Relaxed structures: P-4m2 HgCdTe2(100) [zincblende (110)] on F-43m AlP(110)

2 cells of HgCdTe2(100) on 3 of AlP(110), with [001] along [1-1-2]; the film is strained by +2.7% and +2.1% in the plane and −2.0% along its normal. The learned potential PET-MAD placed the film on the substrate, for up to three pairs of terminations. DFT then relaxed up to 6 Å on each side of the interface, with the rest of the substrate held and the rest of the film rigid, and the same atoms of each slab alone.

The interface (30 Al, 10 Cd, 10 Hg, 30 P and 20 Te atoms), relaxed in r2SCAN+rVV10:
100
Lattice="3.8633 5.4636 0 -7.7267 5.4636 0 0 0 53.76" pbc="T T F"
P -0.005 1.223 6.805
P -3.868 6.686 6.805
P -0.005 6.686 6.805
Al -1.936 2.326 7.413
Al -5.799 7.79 7.413
Al -1.936 7.79 7.413
Al -0.001 0.003 8.827
Al -3.864 5.466 8.827
Al -0.001 5.466 8.827
P -5.797 4.099 8.922
P -1.934 4.099 8.922
P 1.93 4.099 8.922
P 0 1.342 10.821
P -3.863 6.806 10.821
P 0 6.806 10.821
Al -1.93 2.717 10.859
Al -5.794 8.181 10.859
Al -1.93 8.181 10.859
Al 0 0 12.767
P -5.795 4.098 12.767
P -1.932 4.098 12.767
P 1.932 4.098 12.767
Al -3.863 5.464 12.767
Al 0 5.464 12.767
P 0 1.366 14.699
Al -1.932 2.732 14.699
Al 1.932 2.732 14.699
P -3.863 6.83 14.699
P 0 6.83 14.699
Al -1.932 8.195 14.699
Al 0 0 16.631
P -5.795 4.098 16.631
P -1.932 4.098 16.631
P 1.932 4.098 16.631
Al -3.863 5.464 16.631
Al 0 5.464 16.631
P 0 1.366 18.562
Al -1.932 2.732 18.562
Al 1.932 2.732 18.562
P -3.863 6.83 18.562
P 0 6.83 18.562
Al -1.932 8.195 18.562
P -5.809 4.118 20.473
P -1.913 4.101 20.493
P 1.931 4.064 20.526
Al 0.029 5.439 20.453
Al -3.87 5.464 20.491
Al 3.842 5.475 20.536
P 0.054 6.883 22.312
Al -1.929 8.14 22.329
Al -1.853 2.721 22.419
P -3.918 6.878 22.385
P 0.035 1.268 22.574
Al 1.865 2.804 22.56
P -1.92 4.264 24.214
Al 0.033 5.543 24.205
Al -3.921 5.486 24.27
P -1.859 9.407 24.312
Al -3.978 10.683 24.49
P 1.781 4.007 24.602
Te -0.882 7.705 25.952
Hg -1.321 3.041 26.214
Hg -4.326 6.783 26.364
Te 0.125 0.867 26.893
Te -0.583 4.861 28.559
Cd 2.223 5.022 28.666
Cd -1.524 7.513 28.853
Te -4.297 7.914 28.917
Te -0.496 0.875 30.956
Te -4.36 3.607 30.956
Hg -1.492 3.563 30.958
Hg -5.355 6.294 30.958
Cd 2.358 4.943 33.214
Te -0.506 4.99 33.215
Te -4.369 7.722 33.215
Cd -1.505 7.675 33.214
Te -0.496 0.875 35.472
Te -4.36 3.607 35.472
Hg -1.492 3.563 35.474
Hg -5.355 6.294 35.474
Cd 2.358 4.943 37.73
Te -0.506 4.99 37.731
Te -4.369 7.722 37.731
Cd -1.505 7.675 37.73
Te -0.496 0.875 39.988
Te -4.36 3.607 39.988
Hg -1.492 3.563 39.99
Hg -5.355 6.294 39.99
Cd 2.358 4.943 42.246
Te -0.506 4.99 42.247
Te -4.369 7.722 42.247
Cd -1.505 7.675 42.246
Te -0.484 0.923 44.473
Te -4.347 3.655 44.473
Hg -1.463 3.637 44.608
Hg -5.327 6.369 44.608
Cd 2.102 4.581 46.172
Cd -1.762 7.313 46.172
Te -0.577 4.891 46.955
Te -4.441 7.623 46.955

The strained slab of P-4m2 HgCdTe2(100) [zincblende (110)] alone (10 Cd, 10 Hg and 20 Te atoms), relaxed in r2SCAN+rVV10:
40
Lattice="3.8633 5.4636 0 -7.7267 5.4636 0 0 0 34.56" pbc="T T F"
Te -0.561 0.785 6.956
Te -4.424 3.517 6.956
Hg -1.78 3.158 7.736
Hg -5.644 5.889 7.736
Cd 2.388 4.952 9.289
Cd -1.475 7.684 9.289
Te -0.473 5.003 9.388
Te -4.336 7.735 9.388
Te -0.505 0.851 11.617
Hg -1.5 3.538 11.619
Te -4.369 3.583 11.617
Hg -5.364 6.27 11.619
Cd 2.349 4.918 13.875
Te -0.515 4.966 13.876
Cd -1.514 7.65 13.875
Te -4.378 7.698 13.876
Te -0.505 0.851 16.133
Hg -1.5 3.538 16.135
Te -4.369 3.583 16.133
Hg -5.364 6.27 16.135
Cd 2.349 4.918 18.39
Te -0.515 4.966 18.392
Cd -1.514 7.65 18.39
Te -4.378 7.698 18.392
Te -0.505 0.851 20.648
Te -4.369 3.583 20.648
Hg -1.5 3.538 20.651
Hg -5.364 6.27 20.651
Cd 2.349 4.918 22.906
Te -0.515 4.966 22.908
Cd -1.514 7.65 22.906
Te -4.378 7.698 22.908
Te -0.493 0.899 25.133
Te -4.356 3.63 25.133
Hg -1.472 3.612 25.268
Hg -5.336 6.344 25.268
Cd 2.092 4.557 26.832
Cd -1.771 7.288 26.832
Te -0.586 4.867 27.615
Te -4.45 7.599 27.615

The interface (30 Al, 10 Cd, 10 Hg, 30 P and 20 Te atoms), relaxed in r2SCAN+rVV10:
100
Lattice="3.8633 5.4636 0 -7.7267 5.4636 0 0 0 53.76" pbc="T T F"
P -0.005 1.223 6.828
P -3.868 6.686 6.828
P -0.005 6.686 6.828
Al -1.936 2.326 7.435
Al -5.799 7.79 7.435
Al -1.936 7.79 7.435
Al -0.001 0.003 8.85
Al -3.864 5.466 8.85
Al -0.001 5.466 8.85
P -5.797 4.099 8.944
P -1.934 4.099 8.944
P 1.93 4.099 8.944
P 0 1.342 10.843
P -3.863 6.806 10.843
P 0 6.806 10.843
Al -1.93 2.717 10.882
Al -5.794 8.181 10.882
Al -1.93 8.181 10.882
Al 0 0 12.79
P -5.795 4.098 12.79
P -1.932 4.098 12.79
P 1.932 4.098 12.79
Al -3.863 5.464 12.79
Al 0 5.464 12.79
P 0 1.366 14.721
Al -1.932 2.732 14.721
Al 1.932 2.732 14.721
P -3.863 6.83 14.721
P 0 6.83 14.721
Al -1.932 8.195 14.721
Al 0 0 16.653
P -5.795 4.098 16.653
P -1.932 4.098 16.653
P 1.932 4.098 16.653
Al -3.863 5.464 16.653
Al 0 5.464 16.653
P 0 1.366 18.585
Al -1.932 2.732 18.585
Al 1.932 2.732 18.585
P -3.863 6.83 18.585
P 0 6.83 18.585
Al -1.932 8.195 18.585
P -5.802 4.112 20.503
P -1.911 4.091 20.524
P 1.927 4.08 20.539
Al -3.86 5.456 20.503
Al 0.021 5.451 20.494
Al -0.015 0.012 20.557
P -3.906 6.868 22.375
P 0.057 6.861 22.39
Al -1.926 8.138 22.369
Al -1.881 2.758 22.487
Al 1.887 2.775 22.531
P 0.02 1.291 22.585
P -1.971 4.281 24.299
Al -0.023 5.513 24.295
P -1.833 9.445 24.337
Al -3.922 5.609 24.369
Al -3.948 10.716 24.49
P 1.816 4.006 24.577
Cd -4.952 7.34 26.029
Te -1.002 7.72 26.047
Cd -1.998 3.021 26.435
Te -0.111 1.01 26.848
Te -0.725 4.843 28.56
Hg 2.136 4.996 28.716
Te -4.523 7.835 28.813
Hg -1.795 7.386 29.084
Te -0.67 0.939 30.976
Cd -1.669 3.624 30.974
Te -4.533 3.671 30.976
Cd -5.533 6.355 30.974
Te -0.689 5.04 33.233
Hg 2.176 4.997 33.235
Hg -1.687 7.729 33.235
Te -4.552 7.772 33.233
Te -0.67 0.939 35.492
Cd -1.669 3.624 35.49
Te -4.533 3.671 35.492
Cd -5.533 6.355 35.49
Te -0.689 5.04 37.748
Te -4.552 7.772 37.748
Hg 2.176 4.997 37.75
Hg -1.687 7.729 37.75
Te -0.67 0.939 40.007
Cd -1.669 3.624 40.006
Te -4.533 3.671 40.007
Cd -5.533 6.355 40.006
Te -0.689 5.04 42.264
Hg 2.176 4.997 42.266
Hg -1.687 7.729 42.266
Te -4.552 7.772 42.264
Te -0.653 0.991 44.51
Te -4.516 3.723 44.51
Cd -1.654 3.671 44.577
Cd -5.517 6.402 44.577
Hg 1.911 4.629 46.185
Hg -1.952 7.361 46.185
Te -0.759 4.947 46.934
Te -4.622 7.678 46.934

The strained slab of P-4m2 HgCdTe2(100) [zincblende (110)] alone (10 Cd, 10 Hg and 20 Te atoms), relaxed in r2SCAN+rVV10:
40
Lattice="3.8633 5.4636 0 -7.7267 5.4636 0 0 0 34.56" pbc="T T F"
Te -0.73 0.855 6.957
Te -4.597 3.581 6.954
Cd -1.94 3.246 7.746
Cd -5.8 5.974 7.746
Hg 2.23 5.042 9.291
Hg -1.634 7.774 9.292
Te -0.654 5.062 9.424
Te -4.517 7.793 9.424
Te -0.679 0.93 11.652
Cd -1.679 3.614 11.651
Te -4.542 3.662 11.652
Cd -5.542 6.346 11.651
Te -0.698 5.031 13.909
Hg 2.167 4.988 13.911
Hg -1.697 7.72 13.911
Te -4.562 7.762 13.909
Te -0.679 0.93 16.168
Cd -1.679 3.614 16.167
Te -4.542 3.662 16.168
Cd -5.542 6.346 16.167
Te -0.698 5.031 18.424
Hg 2.167 4.988 18.427
Hg -1.697 7.72 18.427
Te -4.562 7.762 18.424
Te -0.679 0.93 20.684
Cd -1.679 3.614 20.682
Te -4.542 3.662 20.684
Cd -5.542 6.346 20.682
Te -0.698 5.031 22.94
Hg 2.167 4.988 22.942
Hg -1.697 7.72 22.942
Te -4.562 7.762 22.94
Te -0.662 0.981 25.187
Te -4.526 3.713 25.187
Cd -1.663 3.661 25.253
Cd -5.527 6.393 25.253
Hg 1.902 4.62 26.861
Hg -1.961 7.351 26.861
Te -0.768 4.937 27.611
Te -4.632 7.669 27.611
